Relaxed point defects in HoH2I (R-3m)

Each is one defect in a periodic cell, named by the atoms that it adds and removes. Nearby atoms may have rearranged, and its site needn't be the most stable one. Unless it was free, the lattice is the bulk crystal's, which may come from another functional.

Ho in place of one H atom (H27Ho15I14, charge -4), loosely relaxed in r2SCAN+rVV10:
56
Lattice="-9.5361 -3.3034 0 -7.6289 6.6068 0 -1.9072 -1.1011 -10.9731" pbc="T T T"
I -9.518 2.916 -9.568
I -3.861 -0.081 -9.406
I -9.453 -3.393 -9.341
I -11.478 -0.085 -9.231
I -7.549 -0.126 -9.205
I -15.234 -0.035 -9.226
I -13.392 3.239 -9.168
Ho -9.553 4.976 -7.591
H -11.395 -2.03 -7.28
H -11.458 4.254 -7.156
Ho -11.454 2.129 -7.081
Ho -7.619 2.123 -7.107
Ho -9.499 -1.111 -6.958
Ho -5.556 -1.107 -6.954
H -9.505 1.062 -7.023
H -5.682 1.087 -7.019
Ho -15.355 2.182 -6.997
H -7.613 4.298 -7.028
H -7.556 -2.204 -6.902
Ho -13.358 -1.068 -6.935
H -13.408 1.145 -6.841
H -9.556 3.177 -6.303
H -11.413 0.085 -6.159
H -7.524 0.036 -6.103
H -13.315 3.342 -6.053
H -5.78 3.336 -6.103
H -9.333 -3.035 -5.783
H -4.049 0.247 -5.803
Ho -1.931 -0.001 -5.74
H -9.471 -0.671 -4.885
H -13.393 -0.628 -4.879
H -11.479 2.229 -4.861
H -7.697 2.23 -4.907
H -5.759 -1.122 -4.725
H -15.247 2.19 -4.741
H -5.756 1.161 -4.103
H -7.641 -2.164 -3.985
Ho -11.444 0.042 -4.036
H -9.57 1.249 -3.985
Ho -9.539 3.42 -3.989
H -11.457 -2.361 -3.913
Ho -7.668 0.07 -3.934
H -13.361 1.205 -3.856
Ho -13.332 3.326 -3.858
Ho -5.666 3.376 -3.885
H -7.598 4.394 -3.911
H -11.506 4.395 -3.847
Ho -3.977 -0.102 -3.665
Ho -9.415 -3.404 -3.629
I -7.619 2.21 -1.779
I -9.575 -1.039 -1.723
I -11.424 2.216 -1.693
I -3.809 2.236 -1.726
I -5.857 -1.132 -1.602
I -15.172 2.147 -1.573
I -9.563 5.429 -1.59

Ho in place of one H atom (H27Ho15I14, charge +3, atomic moments summing to 0.6 μB), loosely relaxed in r2SCAN+rVV10:
56
Lattice="-9.5361 -3.3034 0 -7.6289 6.6068 0 -1.9072 -1.1011 -10.9731" pbc="T T T"
Ho -11.438 4.503 -10.234
I -9.572 -3.284 -9.164
I -7.584 -0.034 -9.176
I -11.4 0.062 -9.16
I -13.594 3.133 -9.213
I -9.277 3.136 -9.212
I -15.25 0.026 -9.127
I -3.792 0.393 -9.15
Ho -9.527 -1.092 -7.004
Ho -5.769 -1.086 -6.984
Ho -11.425 2.159 -6.985
Ho -9.493 5.548 -6.981
Ho -13.323 -0.927 -6.914
Ho -7.521 2.12 -6.942
Ho -15.369 2.161 -6.936
H -11.467 -2.167 -6.797
H -7.614 -2.235 -6.832
H -9.488 1.136 -6.82
H -5.617 1.104 -6.789
H -13.364 1.21 -6.804
H -7.663 4.35 -6.838
H -3.813 -0.268 -6.165
H -9.717 3.415 -6.177
H -9.532 -3.321 -6.11
H -11.446 0.039 -6.068
H -7.596 -0.004 -6.081
H -13.133 3.435 -6.132
H -5.716 3.325 -6.025
H -9.51 5.542 -4.859
H -13.372 -1.137 -4.797
H -9.539 -1.125 -4.831
H -5.773 -1.071 -4.835
H -11.434 2.14 -4.833
H -15.233 2.23 -4.801
H -7.683 2.184 -4.815
H -11.446 4.394 -4.177
H -7.641 4.399 -4.078
H -11.46 -2.222 -4.024
H -7.608 -2.198 -4.029
Ho -3.89 0.037 -3.981
H -9.553 1.034 -4.029
H -13.362 1.07 -4.029
H -5.78 1.122 -4.044
Ho -9.549 3.191 -3.983
Ho -9.477 -3.257 -3.92
Ho -13.335 3.3 -3.884
Ho -11.447 -0.028 -3.835
Ho -7.633 -0.017 -3.846
Ho -5.733 3.312 -3.806
I -9.572 5.442 -2.059
I -9.554 -1.127 -1.693
I -5.701 -1.11 -1.749
I -15.269 2.197 -1.707
I -11.455 2.19 -1.741
I -7.663 2.186 -1.719
I -3.821 2.174 -1.697

Ho in place of one H atom (H27Ho15I14, charge +1, atomic moments summing to 0.7 μB), loosely relaxed in r2SCAN+rVV10:
56
Lattice="-9.5361 -3.3034 0 -7.6289 6.6068 0 -1.9072 -1.1011 -10.9731" pbc="T T T"
Ho -11.224 4.534 -9.964
I -3.911 0.542 -9.318
I -9.155 2.916 -9.26
I -13.558 3.144 -9.279
I -9.603 -3.326 -9.192
I -7.557 -0.113 -9.152
I -15.257 0.079 -9.075
I -11.392 0.055 -9.142
Ho -9.572 5.482 -7.076
Ho -9.526 -1.129 -6.994
Ho -5.673 -1.14 -7.031
Ho -11.419 2.224 -7.017
H -7.586 -2.218 -6.869
Ho -13.301 -0.976 -6.915
Ho -7.521 2.108 -6.907
Ho -15.343 2.202 -6.936
H -11.454 -2.204 -6.847
H -9.49 1.095 -6.84
H -5.623 1.086 -6.837
H -13.345 1.183 -6.807
H -7.657 4.372 -6.791
H -3.804 -0.163 -6.163
H -9.684 3.363 -6.158
H -9.464 -3.27 -6.1
H -11.442 -0.02 -6.054
H -7.616 0.014 -6.055
H -13.211 3.386 -6.129
H -5.71 3.304 -6.021
H -9.547 5.51 -4.86
H -13.374 -1.119 -4.784
H -9.544 -1.115 -4.815
H -5.75 -1.082 -4.844
H -15.267 2.213 -4.792
H -11.457 2.17 -4.833
H -7.683 2.217 -4.783
H -5.772 1.115 -4.054
H -11.475 4.395 -4.075
H -11.472 -2.21 -4.038
H -7.632 -2.205 -4.036
Ho -3.864 0.015 -3.979
H -13.378 1.093 -4.019
H -9.564 1.076 -4.042
Ho -9.57 3.271 -3.974
H -7.659 4.408 -4.021
Ho -9.533 -3.284 -3.94
Ho -11.458 -0.002 -3.876
Ho -7.646 -0.01 -3.876
Ho -13.348 3.312 -3.904
Ho -5.744 3.316 -3.844
I -9.593 5.487 -1.872
I -5.718 -1.102 -1.754
I -9.566 -1.116 -1.733
I -15.281 2.213 -1.723
I -11.464 2.204 -1.743
I -7.684 2.197 -1.739
I -3.848 2.193 -1.737

Ho in place of one H atom (H27Ho15I14, charge -1, atomic moments summing to 0.8 μB), loosely relaxed in r2SCAN+rVV10:
56
Lattice="-9.5361 -3.3034 0 -7.6289 6.6068 0 -1.9072 -1.1011 -10.9731" pbc="T T T"
I -13.317 -2.179 -10.031
Ho -3.829 -1.546 -9.602
I -9.663 -3.285 -9.168
I -7.481 -0.05 -9.194
I -13.514 3.135 -9.204
I -9.36 3.175 -9.184
I -15.388 0.184 -9.108
I -11.257 0.197 -9.1
Ho -13.333 -1.15 -7.105
Ho -9.514 -1.099 -7.01
H -5.647 1.069 -6.979
Ho -7.548 2.144 -6.963
H -11.425 -2.187 -6.888
H -7.647 -2.237 -6.895
Ho -5.703 -1.18 -6.893
H -9.453 1.102 -6.851
Ho -15.338 2.198 -6.924
Ho -11.433 2.219 -6.927
Ho -9.552 5.451 -6.869
H -13.351 1.077 -6.82
H -7.616 4.342 -6.773
H -9.523 -3.295 -6.069
H -3.806 -0.074 -6.132
H -11.366 0.01 -6.097
H -7.567 0.004 -6.08
H -5.71 3.245 -6.095
H -13.323 3.285 -6.078
H -9.614 3.293 -6.083
H -13.338 -1.138 -4.903
H -9.528 -1.131 -4.85
H -15.333 2.126 -4.781
H -11.474 2.161 -4.772
H -7.638 2.196 -4.811
H -5.695 -1.164 -4.734
H -9.578 5.452 -4.706
H -7.622 -2.263 -4.065
H -13.381 1.076 -4.057
H -9.557 1.065 -4.089
H -5.745 1.056 -4.116
H -11.453 -2.27 -4.047
Ho -11.465 -0.055 -3.956
Ho -9.523 -3.363 -3.913
Ho -3.836 -0.093 -3.93
Ho -7.614 -0.047 -3.932
Ho -13.297 3.295 -3.897
Ho -9.595 3.276 -3.924
Ho -5.753 3.274 -3.941
H -7.686 4.364 -3.947
H -11.454 4.358 -3.791
I -9.493 -1.134 -1.888
I -3.902 2.161 -1.886
I -7.652 2.157 -1.756
I -5.744 -1.138 -1.701
I -11.455 2.077 -1.7
I -15.27 2.153 -1.731
I -9.54 5.481 -1.675

Ho in place of one H atom (H27Ho15I14, charge -3, atomic moments summing to 0.9 μB), relaxed in r2SCAN+rVV10:
56
Lattice="-9.5361 -3.3034 0 -7.6289 6.6068 0 -1.9072 -1.1011 -10.9731" pbc="T T T"
I -9.52 2.913 -9.55
I -9.476 -3.401 -9.307
I -3.857 -0.086 -9.336
I -11.484 -0.093 -9.236
I -7.558 -0.122 -9.204
I -15.236 -0.035 -9.211
I -13.39 3.229 -9.165
Ho -9.547 4.936 -7.546
H -11.429 -1.999 -7.264
Ho -11.446 2.105 -7.099
Ho -7.613 2.115 -7.105
H -11.469 4.242 -7.081
Ho -9.514 -1.109 -6.966
Ho -5.61 -1.129 -6.982
H -9.498 1.052 -7.027
H -5.692 1.082 -6.997
Ho -15.35 2.183 -6.994
H -7.608 4.286 -7.003
H -7.573 -2.204 -6.915
Ho -13.365 -1.069 -6.935
H -13.405 1.139 -6.838
H -9.554 3.147 -6.28
H -11.412 0.079 -6.153
H -7.533 0.022 -6.105
H -13.341 3.34 -6.054
H -5.781 3.334 -6.101
H -9.328 -3.022 -5.807
H -4.031 0.282 -5.821
Ho -1.914 0.007 -5.736
H -9.468 -0.684 -4.88
H -13.392 -0.621 -4.878
H -11.492 2.223 -4.877
H -7.686 2.229 -4.906
H -15.247 2.198 -4.759
H -5.739 -1.111 -4.747
H -5.742 1.167 -4.111
H -7.628 -2.16 -3.998
Ho -11.441 0.051 -4.018
H -9.567 1.244 -3.998
Ho -9.528 3.42 -3.977
H -11.454 -2.345 -3.93
Ho -7.674 0.083 -3.937
H -13.362 1.207 -3.87
Ho -13.337 3.326 -3.851
Ho -5.671 3.374 -3.889
H -11.499 4.394 -3.903
H -7.59 4.401 -3.91
Ho -3.967 -0.096 -3.67
Ho -9.407 -3.391 -3.644
I -7.617 2.218 -1.79
I -9.573 -1.036 -1.742
I -11.411 2.225 -1.713
I -3.799 2.242 -1.737
I -5.85 -1.125 -1.614
I -15.162 2.151 -1.584
I -9.552 5.447 -1.595
